Relaxed structures: R-3m CuGaO2(01-12) on C2/m Ga2O3(100)

2 cells of CuGaO2(01-12) on 2 of Ga2O3(100), with [2-1-10] along [001]; the film is strained by +1.7% and −1.9% in the plane and +0.0% along its normal. The learned potential PET-MAD placed the film on the substrate, for up to three pairs of terminations. DFT then relaxed up to 6 Å on each side of the interface, with the rest of the substrate held and the rest of the film rigid, and the same atoms of each slab alone.

The interface (18 Cu, 50 Ga and 84 O atoms), relaxed in r2SCAN+rVV10:
152
Lattice="0 5.807 0 -6.0793 0 0 0 0 57.6" pbc="T T F"
O -4.562 1.219 6.778
O -1.522 1.219 6.778
O -4.56 4.522 6.796
O -1.52 4.522 6.796
Ga -3.042 5.777 7.055
Ga -0.002 5.777 7.055
Ga -4.56 2.866 7.655
Ga -1.52 2.866 7.655
O -3.04 2.854 8.717
O 0 2.854 8.717
O -3.04 5.8 8.945
O 0 5.8 8.945
Ga -4.559 5.769 9.96
Ga -1.52 5.769 9.96
Ga -3.042 2.958 10.666
Ga -0.002 2.958 10.666
O -4.561 4.153 10.801
O -1.522 4.153 10.801
O -4.561 1.573 10.87
O -1.521 1.573 10.87
O -3.04 2.749 12.69
O 0 2.749 12.69
O -3.04 0.141 12.778
O 0 0.141 12.778
Ga -4.559 1.353 12.857
Ga -1.52 1.353 12.857
Ga -3.04 4.341 13.665
Ga 0 4.341 13.665
O -4.559 4.299 14.704
O -1.52 4.299 14.704
O -4.559 1.485 14.788
O -1.52 1.485 14.788
Ga -3.04 1.442 15.827
Ga 0 1.442 15.827
Ga -4.559 4.431 16.634
Ga -1.52 4.431 16.634
O -3.04 5.643 16.714
O 0 5.643 16.714
O -3.04 3.035 16.802
O 0 3.035 16.802
O -4.559 4.206 18.631
O -1.52 4.206 18.631
O -4.559 1.599 18.719
O -1.52 1.599 18.719
Ga -3.04 2.811 18.799
Ga 0 2.811 18.799
Ga -4.559 5.799 19.607
Ga -1.52 5.799 19.607
O -3.04 5.756 20.645
O 0 5.756 20.645
O -3.04 2.943 20.729
O 0 2.943 20.729
Ga -4.559 2.9 21.768
Ga -1.52 2.9 21.768
Ga -3.04 0.081 22.576
Ga 0 0.081 22.576
O -4.559 1.293 22.656
O -1.52 1.293 22.656
O -4.559 4.492 22.744
O -1.52 4.492 22.744
O -3.032 3.071 24.611
O -3.03 5.662 24.554
O -0.012 5.668 24.576
O -0.013 3.07 24.661
Ga -4.56 4.265 24.744
Ga -1.525 4.278 24.749
Ga -3.019 1.464 25.469
Ga -0.019 1.46 25.531
O -4.533 1.434 26.476
O -1.548 1.434 26.568
O -4.544 4.381 26.662
O -1.553 4.38 26.698
Ga -0.003 4.365 27.709
Ga -3.058 4.366 27.75
Ga -4.582 1.456 28.358
O -6.023 0.19 28.536
Ga -1.442 1.456 28.495
O -6.026 2.724 28.515
O -3.134 0.166 28.705
O -3.135 2.752 28.694
O -1.611 4.363 30.317
O -1.564 1.462 30.407
Ga -2.772 2.945 30.775
Ga -2.772 5.783 30.774
Cu -5.936 4.363 30.914
Cu -5.89 1.463 31.058
O -4.036 1.461 31.195
O -4.09 4.364 31.222
O -2.414 0.006 32.731
O -2.414 2.916 32.732
Cu -0.613 0.001 33.219
Ga -3.629 1.461 33.206
Cu -0.613 2.921 33.219
Ga -3.658 4.364 33.198
O -4.892 0.014 33.698
O -4.892 2.907 33.698
O -3.205 1.462 35.142
O -3.208 4.365 35.138
Ga -4.451 0.009 35.641
Cu -1.411 1.46 35.64
Ga -4.451 2.912 35.641
Cu -1.411 4.364 35.64
O -5.69 1.455 36.162
O -5.69 4.358 36.162
O -3.958 0.017 37.578
O -3.958 2.921 37.578
Cu -2.156 0.009 38.096
Ga -5.196 1.461 38.098
Cu -2.156 2.912 38.096
Ga -5.196 4.364 38.098
O -0.356 0.003 38.618
O -0.356 2.907 38.618
O -4.703 1.469 40.035
O -4.703 4.372 40.035
Ga -5.942 0.009 40.554
Cu -2.902 1.46 40.552
Ga -5.942 2.912 40.554
Cu -2.902 4.364 40.552
O -1.102 1.455 41.075
O -1.102 4.358 41.075
O -5.449 0.017 42.491
O -5.449 2.921 42.491
Cu -3.648 0.009 43.009
Ga -0.608 1.461 43.01
Cu -3.648 2.912 43.009
Ga -0.608 4.364 43.01
O -1.848 0.003 43.531
O -1.848 2.907 43.531
O -0.115 1.469 44.947
O -0.115 4.372 44.947
Ga -1.354 0.009 45.467
Cu -4.393 1.46 45.465
Ga -1.354 2.912 45.467
Cu -4.393 4.364 45.465
O -2.593 1.455 45.987
O -2.593 4.358 45.987
O -0.903 0.005 47.418
O -0.903 2.909 47.418
Cu -5.186 0.002 47.867
Ga -2.127 1.458 47.931
Cu -5.186 2.905 47.867
Ga -2.127 4.361 47.931
O -3.389 0.005 48.345
O -3.389 2.909 48.345
O -1.777 1.456 49.939
O -1.777 4.359 49.939
Ga -3.16 0.008 50.27
Cu -6.003 1.456 50.295
Ga -3.16 2.911 50.27
Cu -6.003 4.359 50.295
O -4.213 1.459 50.833
O -4.213 4.362 50.833

The strained slab of R-3m CuGaO2(01-12) alone (18 Cu, 18 Ga and 36 O atoms), relaxed in r2SCAN+rVV10:
72
Lattice="0 5.807 0 -6.0793 0 0 0 0 33.6" pbc="T T F"
O -1.599 1.463 6.538
O -1.599 4.366 6.538
Ga -2.654 0.011 7.091
Cu -5.89 1.463 7.065
Ga -2.655 2.914 7.091
Cu -5.89 4.365 7.065
O -4.04 1.462 7.42
O -4.039 4.366 7.42
O -2.425 0.011 9.012
O -2.425 2.915 9.012
Ga -3.685 1.463 9.43
Ga -3.686 4.366 9.43
Cu -0.63 0.011 9.49
Cu -0.63 2.913 9.49
O -4.912 0.011 9.932
O -4.912 2.914 9.932
O -3.231 1.464 11.377
O -3.231 4.367 11.377
Ga -4.47 0.011 11.881
Cu -1.43 1.463 11.88
Ga -4.47 2.915 11.881
Cu -1.43 4.366 11.88
O -5.71 1.457 12.402
O -5.71 4.361 12.402
O -3.977 0.019 13.818
O -3.977 2.923 13.818
Cu -2.176 0.011 14.336
Ga -5.216 1.463 14.338
Cu -2.176 2.914 14.336
Ga -5.216 4.366 14.338
O -0.376 0.005 14.858
O -0.376 2.909 14.858
O -4.723 1.471 16.275
O -4.723 4.375 16.275
Ga -5.961 0.011 16.794
Cu -2.921 1.463 16.793
Ga -5.961 2.915 16.794
Cu -2.921 4.366 16.793
O -1.121 1.457 17.315
O -1.121 4.361 17.315
O -5.468 0.019 18.731
O -5.468 2.923 18.731
Cu -3.667 0.011 19.249
Cu -3.667 2.914 19.249
Ga -0.628 1.463 19.25
Ga -0.628 4.366 19.25
O -1.867 0.005 19.771
O -1.867 2.909 19.771
O -0.135 1.471 21.187
O -0.135 4.375 21.187
Ga -1.373 0.011 21.707
Cu -4.413 1.463 21.705
Ga -1.373 2.915 21.707
Cu -4.413 4.366 21.705
O -2.613 1.457 22.227
O -2.613 4.361 22.227
O -0.922 0.008 23.658
O -0.922 2.911 23.658
Cu -5.205 0.004 24.108
Cu -5.205 2.908 24.108
Ga -2.146 1.46 24.171
Ga -2.146 4.364 24.171
O -3.409 0.007 24.585
O -3.409 2.911 24.585
O -1.796 1.458 26.179
O -1.796 4.362 26.179
Ga -3.179 0.01 26.51
Cu -6.022 1.458 26.535
Ga -3.179 2.913 26.51
Cu -6.022 4.362 26.535
O -4.232 1.461 27.073
O -4.232 4.365 27.073
